Relaxed structures: Fd-3m C(100) on P21 HfZrO4(001) [ferroelectric hafnia (100)]

4 cells of C(100) on 1 of HfZrO4(001), with [01-1] along [100]; the film is strained by +0.5% and +0.1% in the plane and +0.0% along its normal. The learned potential PET-MAD placed the film on the substrate, for up to three pairs of terminations. DFT then relaxed up to 6 Å on each side of the interface, with the rest of the substrate held and the rest of the film rigid, and the same atoms of each slab alone.

The interface (C64H8Hf8O32Zr8), relaxed in r2SCAN+rVV10:
120
Lattice="5.0394 0 0 0 5.0603 0 0 0 50.4" pbc="T T F"
O 0.007 1.216 7.296
O 2.485 3.902 7.486
Hf 1.207 2.496 8.225
Hf 3.809 0.032 8.407
O 2.71 1.572 9.092
O 0.101 3.769 9.333
O 0.096 1.246 9.879
O 2.776 4.206 10.22
Zr 3.832 2.51 10.836
Zr 1.189 0.005 11.127
O 2.172 1.769 11.717
O 4.861 3.786 12.15
O 4.843 1.26 12.454
O 2.172 4.335 12.933
Hf 1.163 2.516 13.455
Hf 3.87 5.046 13.79
O 2.861 1.805 14.312
O 0.201 3.782 14.838
O 0.192 1.254 15.008
O 2.894 4.362 15.551
Zr 3.859 2.51 16.081
Zr 1.175 5.04 16.411
O 2.14 1.832 16.942
O 4.842 3.784 17.485
O 4.833 1.252 17.654
O 2.173 4.335 18.18
Hf 1.164 2.516 18.702
Hf 3.871 5.046 19.037
O 2.862 1.805 19.559
O 0.202 3.782 20.085
O 0.193 1.254 20.255
O 2.895 4.362 20.797
Zr 3.86 2.51 21.328
Zr 1.176 5.04 21.658
O 2.141 1.832 22.188
O 4.838 3.798 22.704
O 4.829 1.277 22.941
O 2.198 4.278 23.367
Hf 1.171 2.535 23.967
Hf 3.853 5.044 24.277
O 2.622 1.547 25.007
O 0.197 3.832 25.273
O 0.036 1.332 25.56
O 2.798 4.125 25.866
Zr 1.37 0.126 26.674
Zr 3.955 2.625 26.696
O 2.079 2.006 27.533
O 4.708 4.357 27.657
C 4.523 1.611 28.811
C 2.015 1.583 28.92
C 1.988 5.022 28.878
C 4.545 5.007 28.918
C 0.735 1.972 29.676
C 3.28 1.952 29.695
C 0.755 4.685 29.737
C 3.26 4.662 29.686
C 0.747 3.322 30.51
C 3.265 3.311 30.505
C 0.746 0.801 30.695
C 3.275 0.784 30.684
C 2.006 3.314 31.436
C 4.527 3.32 31.434
C 2.011 0.791 31.537
C 4.528 0.795 31.542
C 2.011 2.062 32.379
C 4.525 2.068 32.38
C 2.008 4.576 32.377
C 4.527 4.577 32.378
C 0.748 2.055 33.267
C 3.268 2.055 33.267
C 0.748 4.585 33.267
C 3.268 4.585 33.267
C 0.748 0.79 34.157
C 3.268 0.79 34.157
C 0.748 3.32 34.157
C 3.268 3.32 34.157
C 2.008 0.79 35.046
C 4.528 0.79 35.046
C 2.008 3.32 35.046
C 4.528 3.32 35.046
C 2.008 2.055 35.936
C 4.528 2.055 35.936
C 2.008 4.585 35.936
C 4.528 4.585 35.936
C 0.748 2.055 36.825
C 3.268 2.055 36.825
C 0.748 4.585 36.825
C 3.268 4.585 36.825
C 0.748 0.79 37.714
C 3.268 0.79 37.714
C 0.748 3.32 37.714
C 3.268 3.32 37.714
C 2.008 0.789 38.599
C 4.528 0.789 38.599
C 2.008 3.32 38.599
C 4.528 3.32 38.599
C 2.009 2.055 39.487
C 4.529 2.055 39.487
C 2.009 4.585 39.487
C 4.529 4.585 39.487
C 0.749 2.052 40.369
C 3.269 2.052 40.369
C 0.749 4.582 40.369
C 3.269 4.582 40.369
C 0.75 0.784 41.268
C 3.269 0.784 41.268
C 0.75 3.314 41.268
C 3.269 3.314 41.268
C 2.01 0.939 42.103
C 4.529 0.939 42.103
C 2.01 3.469 42.103
C 4.529 3.469 42.103
H 2.004 1.946 42.354
H 4.524 1.946 42.354
H 2.004 4.476 42.354
H 4.524 4.476 42.354
H 2.016 0.537 43.116
H 4.535 0.537 43.116
H 2.016 3.067 43.116
H 4.535 3.067 43.116
